Relaxed structures: Fm-3m NaBr(100) on R3m BaTiO3(11-20)

4 cells of NaBr(100) on 3 of BaTiO3(11-20), with [001] along [1-102]; the film is strained by +1.9% and −3.8% in the plane and +0.7% along its normal. The learned potential PET-MAD placed the film on the substrate, for up to three pairs of terminations. DFT then relaxed up to 6 Å on each side of the interface, with the rest of the substrate held and the rest of the film rigid, and the same atoms of each slab alone.

The interface (21 Ba, 28 Br, 28 Na, 63 O and 21 Ti atoms), relaxed in r2SCAN+rVV10:
161
Lattice="0.0153 5.6645 0 -12.0047 0 0 0 0 53.76" pbc="T T F"
O -10.03 4.232 7.171
O -6.028 4.232 7.171
O -2.026 4.232 7.171
Ba -8.007 5.642 8.203
Ba -4.006 5.642 8.203
Ba -0.004 5.642 8.203
O -8.044 2.667 8.347
O -4.043 2.667 8.347
O -0.041 2.667 8.347
Ti -10 3.031 8.426
Ti -5.999 3.031 8.426
Ti -1.997 3.031 8.426
O -10.047 1.244 9.687
O -6.046 1.244 9.687
O -2.044 1.244 9.687
O -10.034 4.158 9.838
O -6.033 4.158 9.838
O -2.031 4.158 9.838
Ti -9.947 0.079 11.145
Ti -5.945 0.079 11.145
Ti -1.943 0.079 11.145
O -8.064 5.612 11.148
O -4.062 5.612 11.148
O -0.061 5.612 11.148
Ba -7.998 2.823 11.201
Ba -3.997 2.823 11.201
Ba 0.005 2.823 11.201
O -10.043 1.338 12.566
O -6.042 1.338 12.566
O -2.04 1.338 12.566
O -10.036 4.17 12.601
O -6.034 4.17 12.601
O -2.032 4.17 12.601
O -8.064 2.771 13.997
O -4.062 2.771 13.997
O -0.06 2.771 13.997
Ti -9.958 2.886 13.997
Ti -5.956 2.886 13.997
Ti -1.955 2.886 13.997
Ba -7.99 5.661 13.997
Ba -3.989 5.661 13.997
Ba 0.013 5.661 13.997
O -10.043 1.338 15.428
O -6.042 1.338 15.428
O -2.04 1.338 15.428
O -10.036 4.17 15.393
O -6.034 4.17 15.393
O -2.032 4.17 15.393
Ti -9.966 0.054 16.824
Ti -5.964 0.054 16.824
Ti -1.962 0.054 16.824
Ba -7.998 2.829 16.824
Ba -3.997 2.829 16.824
Ba 0.005 2.829 16.824
O -8.056 5.604 16.824
O -4.054 5.604 16.824
O -0.053 5.604 16.824
O -10.043 1.338 18.22
O -6.042 1.338 18.22
O -2.04 1.338 18.22
O -10.036 4.17 18.255
O -6.034 4.17 18.255
O -2.032 4.17 18.255
O -8.064 2.771 19.651
O -4.062 2.771 19.651
O -0.06 2.771 19.651
Ti -9.958 2.886 19.651
Ti -5.956 2.886 19.651
Ti -1.955 2.886 19.651
Ba -7.99 5.661 19.651
Ba -3.989 5.661 19.651
Ba 0.013 5.661 19.651
O -10.033 4.173 21.043
O -6.04 4.152 21.021
O -2.03 4.162 21.019
O -6.044 1.334 21.133
O -2.042 1.347 21.11
O -10.037 1.35 21.102
Ba -0.012 2.817 22.42
Ti -9.938 0.056 22.468
Ti -5.933 0.051 22.539
Ti -1.968 0.068 22.505
Ba -7.965 2.805 22.455
Ba -4.01 2.8 22.472
O -8.068 5.589 22.502
O -4.057 5.583 22.482
O -0.061 5.613 22.505
O -6.008 4.09 23.809
O -2.043 4.14 23.791
O -10.043 4.221 23.862
O -6.032 1.195 24.003
O -2.095 1.213 23.967
O -10.023 1.256 23.951
O -0.095 2.612 25.096
Ti -9.981 2.923 25.117
O -8.038 2.709 25.237
Ti -1.951 3.004 25.193
Ti -5.987 3.016 25.295
O -4.034 2.709 25.364
Ba -11.961 5.619 25.351
Ba -8.038 5.641 25.471
Ba -3.983 5.638 25.542
O -6.072 4.352 26.435
O -1.859 4.219 26.471
O -10.231 3.756 26.615
Br -6.229 1.71 27.981
Br -0.646 1.658 28.511
Na -9.745 2.669 28.581
Na -0.868 4.475 28.555
Na -6.43 4.583 28.678
Na -3.512 2.098 28.856
Br -9.205 5.483 28.865
Br -3.643 4.897 29.015
Na -0.524 1.958 31.64
Br -0.51 4.797 31.63
Na -6.567 1.998 31.736
Br -9.538 2.218 31.69
Br -6.519 4.837 31.699
Na -9.517 5.043 31.706
Br -3.554 2.046 31.757
Na -3.512 4.88 31.819
Na -9.537 2.058 34.678
Br -6.536 2.058 34.678
Na -3.534 2.058 34.678
Br -0.533 2.058 34.678
Br -9.529 4.89 34.678
Na -6.528 4.89 34.678
Br -3.527 4.89 34.678
Na -0.525 4.89 34.678
Br -9.537 2.058 37.642
Na -6.536 2.058 37.642
Br -3.534 2.058 37.642
Na -0.533 2.058 37.642
Na -9.529 4.89 37.642
Br -6.528 4.89 37.642
Na -3.527 4.89 37.642
Br -0.525 4.89 37.642
Na -9.537 2.058 40.607
Br -6.536 2.058 40.607
Na -3.534 2.058 40.607
Br -0.533 2.058 40.607
Br -9.529 4.89 40.607
Na -6.528 4.89 40.607
Br -3.527 4.89 40.607
Na -0.525 4.89 40.607
Br -9.534 2.06 43.553
Na -6.522 2.063 43.59
Br -3.532 2.06 43.553
Na -0.52 2.063 43.59
Na -9.516 4.895 43.59
Br -6.526 4.892 43.553
Na -3.513 4.895 43.59
Br -0.523 4.892 43.553
Na -9.53 2.059 46.462
Na -3.527 2.059 46.462
Na -6.521 4.892 46.462
Na -0.519 4.892 46.462
Br -6.529 2.058 46.602
Br -0.527 2.058 46.602
Br -9.523 4.891 46.602
Br -3.52 4.891 46.602

The strained slab of Fm-3m NaBr(100) alone (28 Br and 28 Na atoms), relaxed in r2SCAN+rVV10:
56
Lattice="0.0153 5.6645 0 -12.0047 0 0 0 0 32" pbc="T T F"
Br -6.51 2.066 7.045
Br -0.504 2.068 7.05
Br -9.506 4.897 7.048
Br -3.5 4.9 7.045
Na -9.509 2.063 7.187
Na -3.5 2.072 7.185
Na -6.503 4.899 7.184
Na -0.507 4.901 7.193
Na -6.518 2.068 10.039
Na -0.512 2.069 10.042
Na -9.511 4.9 10.038
Na -3.51 4.901 10.046
Br -9.518 2.067 10.087
Br -3.515 2.067 10.086
Br -6.511 4.899 10.084
Br -0.508 4.9 10.09
Na -9.523 2.067 13.031
Br -6.522 2.067 13.031
Na -3.521 2.067 13.031
Br -0.519 2.067 13.031
Br -9.515 4.899 13.031
Na -6.514 4.899 13.031
Br -3.513 4.899 13.031
Na -0.512 4.899 13.031
Br -9.523 2.067 15.996
Na -6.522 2.067 15.996
Br -3.521 2.067 15.996
Na -0.519 2.067 15.996
Na -9.515 4.899 15.996
Br -6.514 4.899 15.996
Na -3.513 4.899 15.996
Br -0.512 4.899 15.996
Na -9.523 2.067 18.96
Br -6.522 2.067 18.96
Na -3.521 2.067 18.96
Br -0.519 2.067 18.96
Br -9.515 4.899 18.96
Na -6.514 4.899 18.96
Br -3.513 4.899 18.96
Na -0.512 4.899 18.96
Br -9.521 2.069 21.907
Na -6.509 2.072 21.944
Br -3.518 2.069 21.907
Na -0.506 2.072 21.944
Na -9.502 4.904 21.944
Br -6.512 4.901 21.907
Na -3.5 4.904 21.944
Br -0.51 4.901 21.907
Na -9.516 2.069 24.816
Na -3.514 2.069 24.816
Na -6.507 4.901 24.816
Na -0.505 4.901 24.816
Br -6.516 2.067 24.955
Br -0.513 2.067 24.955
Br -9.509 4.9 24.955
Br -3.507 4.9 24.955
